Relaxed crystal structures

AgBeAuO4 (P4/nmm), relaxed in r2SCAN+rVV10:
{"group": "P4/nmm", "origin": 2, "cell": {"a": 6.717, "c": 7.395}, "sites": [["Be", "4f", 0.75, 0.25, 0.2464], ["Ag", "4d", 0, 0, 0], ["Au", "4e", 0, 0, 0.5], ["O", "8i", 0.25, 0.5426, 0.3595], ["O", "8i", 0.25, 0.5419, 0.8613]]}

AgBe2Au3O8 (P21/m), relaxed in r2SCAN+rVV10:
{"group": "P2_1/m", "cell": {"a": 7.68, "b": 6.699, "c": 7.491, "beta": 119.36}, "sites": [["Ag", "2a", 0, 0, 0], ["Au", "2c", 0, 0, 0.5], ["Au", "4f", 0.5006, -0.0001, 0.2511], ["Be", "2e", 0.7518, 0.25, 0.6278], ["Be", "2e", 0.7494, 0.25, 0.123], ["O", "4f", 0.2518, 0.5428, 0.9876], ["O", "4f", 0.2487, 0.5432, 0.4844], ["O", "2e", 0.544, 0.25, 0.1343], ["O", "2e", 0.543, 0.25, 0.6321], ["O", "2e", 0.9573, 0.25, 0.3386], ["O", "2e", 0.9583, 0.25, 0.841]]}

BeAu2O4 (I41/a), relaxed in r2SCAN+rVV10:
{"group": "I4_1/a", "origin": 2, "cell": {"a": 9.152, "c": 3.85}, "sites": [["Be", "4b", 0, 0.25, 0.625], ["Au", "8c", 0, 0, 0], ["O", "16f", 0.0826, 0.1239, 0.3897]]}

Be2Au4O5(OH)3F3 (P21/m), relaxed in r2SCAN+rVV10:
{"group": "P2_1/m", "cell": {"a": 6.789, "b": 6.72, "c": 9.585, "beta": 101}, "sites": [["Be", "2e", 0.2529, 0.75, 0.0002], ["Be", "2e", 0.6468, 0.75, 0.4934], ["Au", "4f", 0.0565, 0.0025, 0.1966], ["Au", "4f", 0.5519, -0.0007, 0.1998], ["O", "4f", 0.2754, 0.5438, 0.0903], ["O", "2e", 0.5666, 0.25, 0.088], ["O", "2e", 0.9816, 0.25, 0.0849], ["O", "2e", 0.5369, 0.75, 0.3137], ["O", "2e", 0.1169, 0.75, 0.309], ["O", "4f", 0.8319, 0.4474, 0.297], ["F", "2e", 0.4845, 0.75, 0.5789], ["F", "4f", 0.785, 0.5674, 0.5247], ["H", "2e", 0.2611, 0.75, 0.3525], ["H", "4f", 0.8461, 0.5033, 0.397]]}

BeAu2O3(OH)F (P21/m), relaxed in r2SCAN+rVV10:
{"group": "P2_1/m", "cell": {"a": 6.641, "b": 6.78, "c": 9.73, "beta": 94.75}, "sites": [["Be", "2e", 0.2524, 0.75, 0.0006], ["Be", "2e", 0.8048, 0.25, 0.3955], ["Au", "4f", 0.0226, 0.0027, 0.192], ["Au", "4f", 0.5261, 0.0031, 0.1949], ["O", "4f", 0.2626, 0.5463, 0.086], ["O", "2e", 0.5487, 0.25, 0.0876], ["O", "2e", 0.9697, 0.25, 0.0859], ["O", "4f", 0.7889, 0.4508, 0.3], ["O", "2e", 0.5263, 0.75, 0.2986], ["O", "2e", 0.0785, 0.75, 0.294], ["F", "2e", 0.6199, 0.25, 0.477], ["F", "2e", 0.0161, 0.25, 0.4688], ["H", "2e", 0.4488, 0.75, 0.3845], ["H", "2e", 0.0092, 0.75, 0.3843]]}

Be2Au4O5(OH)3F3 (P21/m), relaxed in PBE0:
{"group": "P2_1/m", "cell": {"a": 6.84, "b": 6.705, "c": 9.743, "beta": 101.24}, "sites": [["Be", "2e", 0.2536, 0.75, 0.0006], ["Be", "2e", 0.6571, 0.75, 0.4912], ["Au", "4f", 0.0581, 0.0021, 0.194], ["Au", "4f", 0.5531, 0.9988, 0.1976], ["O", "4f", 0.277, 0.5439, 0.0926], ["O", "2e", 0.5703, 0.25, 0.0893], ["O", "2e", 0.9794, 0.25, 0.0868], ["O", "2e", 0.5382, 0.75, 0.3091], ["O", "2e", 0.1266, 0.75, 0.3008], ["O", "4f", 0.8327, 0.4554, 0.2896], ["F", "2e", 0.506, 0.75, 0.5823], ["F", "4f", 0.7926, 0.5664, 0.5161], ["H", "2e", 0.2718, 0.75, 0.3362], ["H", "4f", 0.8482, 0.5034, 0.39]]}

BeAu2O4 (I41/amd), relaxed in r2SCAN+rVV10:
{"group": "I4_1/amd", "origin": 2, "cell": {"a": 5.546, "c": 10.825}, "sites": [["Be", "4a", 0, 0.75, 0.125], ["Au", "8d", 0, 0, 0.5], ["O", "16h", 0, 0.4901, 0.2004]]}

BeAu2O4 (Fddd), relaxed in r2SCAN+rVV10:
{"group": "Fddd", "origin": 1, "cell": {"a": 5.451, "b": 11.082, "c": 10.34}, "sites": [["Be", "8a", 0, 0, 0], ["Au", "16g", 0, 0, 0.3608], ["O", "32h", 0.8396, 0.0752, 0.1104]]}
